Relaxed surfaces of Sr3SnO (Pm-3m)

Miller indices refer to the conventional cell with roughly a = 5.2 Å. A slab's termination, or an adsorbate's site, needn't be the most stable one. Unless it was free, the lattice is the bulk crystal's, which may come from another functional.

A (110) slab (4 O, 4 Sn and 12 Sr atoms), relaxed in r2SCAN+rVV10:
20
Lattice="5.1212 0 0 0 7.2424 0 0 0 29.8848" pbc="T T F"
Sr 2.561 5.062 8.094
Sr 0 0.139 9.476
O 2.561 7.03 9.54
Sn 0 3.768 9.645
Sr 2.561 1.945 11.07
Sr 2.561 5.594 11.528
Sn 0 0.073 13.119
Sr 0 3.632 13.148
O 2.561 3.623 13.151
Sr 2.561 1.729 14.798
Sr 2.561 5.35 15.087
Sr 0 0.011 16.737
O 2.561 0.002 16.733
Sn 0 3.694 16.766
Sr 2.561 1.972 18.356
Sr 2.561 5.566 18.815
Sn 0 0.147 20.239
O 2.561 3.409 20.344
Sr 0 3.76 20.409
Sr 2.561 1.44 21.791

A (110) slab (4 O, 4 Sn and 12 Sr atoms), relaxed in r2SCAN+rVV10 with the first 10 atoms held:
20
Lattice="5.1212 0 0 0 7.2424 0 0 0 28.0742" pbc="T T F"
Sn 0 0 11.321
Sr 0 3.621 11.321
O 2.561 3.621 11.321
Sr 2.561 1.811 13.132
Sr 2.561 5.432 13.132
Sr 0 0 14.942
O 2.561 0 14.942
Sn 0 3.621 14.942
Sr 2.561 1.811 16.753
Sr 2.561 5.432 16.753
Sr 0 0 7.366
O 2.561 0 7.893
Sn 0 3.621 7.868
Sr 2.561 1.794 9.351
Sr 2.561 5.448 9.351
Sr 0 3.621 18.465
Sn 0 0 18.664
O 2.561 3.621 18.677
Sr 2.561 1.831 20.41
Sr 2.561 5.411 20.41

A (100) slab (3 O, 3 Sn and 9 Sr atoms), relaxed in r2SCAN+rVV10 with the first 5 atoms held:
15
Lattice="5.1212 0 0 0 5.1212 0 0 0 28.2029" pbc="T T F"
Sn 0 0 12.821
Sr 2.561 2.561 12.821
Sr 2.561 0 15.382
Sr 0 2.561 15.382
O 2.561 2.561 15.382
Sr 2.561 2.561 7.547
Sn 0 0 7.959
Sr 2.561 0 10.24
Sr 0 2.561 10.24
O 2.561 2.561 10.26
Sn 0 0 18.006
Sr 2.561 2.561 17.951
O 2.561 2.561 20.385
Sr 2.561 0 20.555
Sr 0 2.561 20.555

A (211) slab (6 O, 6 Sn and 18 Sr atoms), relaxed in r2SCAN+rVV10:
30
Lattice="7.2424 0 0 0 8.8701 0 0 0 27.9442" pbc="T T F"
Sr 0.013 0.099 7.363
Sr 3.504 2.588 8.849
Sn 7.112 3.023 8.856
O 7.122 7.416 8.974
Sr 1.624 5.952 9.69
Sr 5.354 5.975 9.651
O 3.492 4.377 10.69
Sr 7.091 0.035 10.87
Sn 3.474 8.814 10.916
Sr 1.67 2.996 11.919
Sr 5.318 3.017 11.917
Sr 3.491 5.943 12.845
Sn 7.108 5.909 12.925
O 7.104 1.522 12.985
Sr 5.285 0.01 13.973
Sr 1.664 8.86 13.972
Sn 3.487 2.961 15.019
O 3.483 7.348 14.959
Sr 7.113 2.927 15.099
Sr 1.696 5.853 16.028
Sr 5.291 5.874 16.025
Sn 7.096 0.056 17.029
Sr 3.47 8.835 17.074
O 7.113 4.494 17.255
Sr 1.733 2.895 18.293
Sr 5.245 2.918 18.254
O 3.501 1.454 18.971
Sn 3.491 5.847 19.088
Sr 7.125 6.282 19.095
Sr 3.634 8.772 20.582

A (210) slab (12 O, 12 Sn and 36 Sr atoms), relaxed in r2SCAN+rVV10:
60
Lattice="10.2423 0 0 0 11.4513 0 0 0 29.1415" pbc="T T F"
Sr 2.555 1.156 8.02
Sn 10.172 6.9 8.009
Sr 9.832 10.276 8.36
Sr 7.972 4.296 8.751
Sr 2.331 4.72 8.839
O 2.739 10.53 8.948
Sr 5.304 10.489 8.897
O 7.649 10.193 9.119
Sr 2.394 8.247 9.819
Sn 5.071 2.402 9.934
Sr 7.766 8.001 10.037
Sn 0.12 2.269 10.068
Sr 7.822 0.148 11.014
O 7.67 5.642 11.127
O 2.57 5.735 11.075
Sr 5.124 5.685 11.156
Sr 10.238 5.749 11.228
Sr 2.473 11.391 11.231
Sn 5.119 9.143 12.207
Sr 2.575 3.438 12.272
Sr 7.676 3.446 12.323
Sn 0.002 9.178 12.362
Sr 5.133 1.124 13.397
O 7.694 1.166 13.446
Sr 7.683 6.846 13.435
Sr 2.568 6.939 13.353
Sr 0.002 1.16 13.488
O 2.566 1.158 13.481
Sn 5.121 4.583 14.534
Sr 7.682 10.29 14.466
Sn 0 4.578 14.607
Sr 2.561 10.322 14.676
Sr 2.562 2.315 15.707
Sr 0.012 8.037 15.745
O 2.573 7.995 15.695
Sr 5.123 8.001 15.654
O 7.688 8.003 15.66
Sr 7.689 2.222 15.789
Sr 2.555 5.715 16.819
Sn 5.123 11.435 16.78
Sn 10.24 0.018 16.935
Sr 7.696 5.723 16.869
Sr 5.117 3.412 17.914
Sr 7.594 9.222 17.911
Sr 0.002 3.476 17.985
O 2.549 3.519 18.014
O 7.691 3.426 18.067
Sr 2.701 9.013 18.127
Sr 2.645 1.16 19.104
Sn 5.241 6.892 19.073
Sn 10.192 6.759 19.207
Sr 7.516 0.914 19.323
O 2.528 10.419 20.022
Sr 0.183 10.124 20.245
O 7.86 10.082 20.193
Sr 7.453 4.441 20.303
Sr 2.851 4.865 20.391
Sr 4.711 10.336 20.781
Sn 5.051 2.261 21.133
Sr 7.676 8.005 21.121
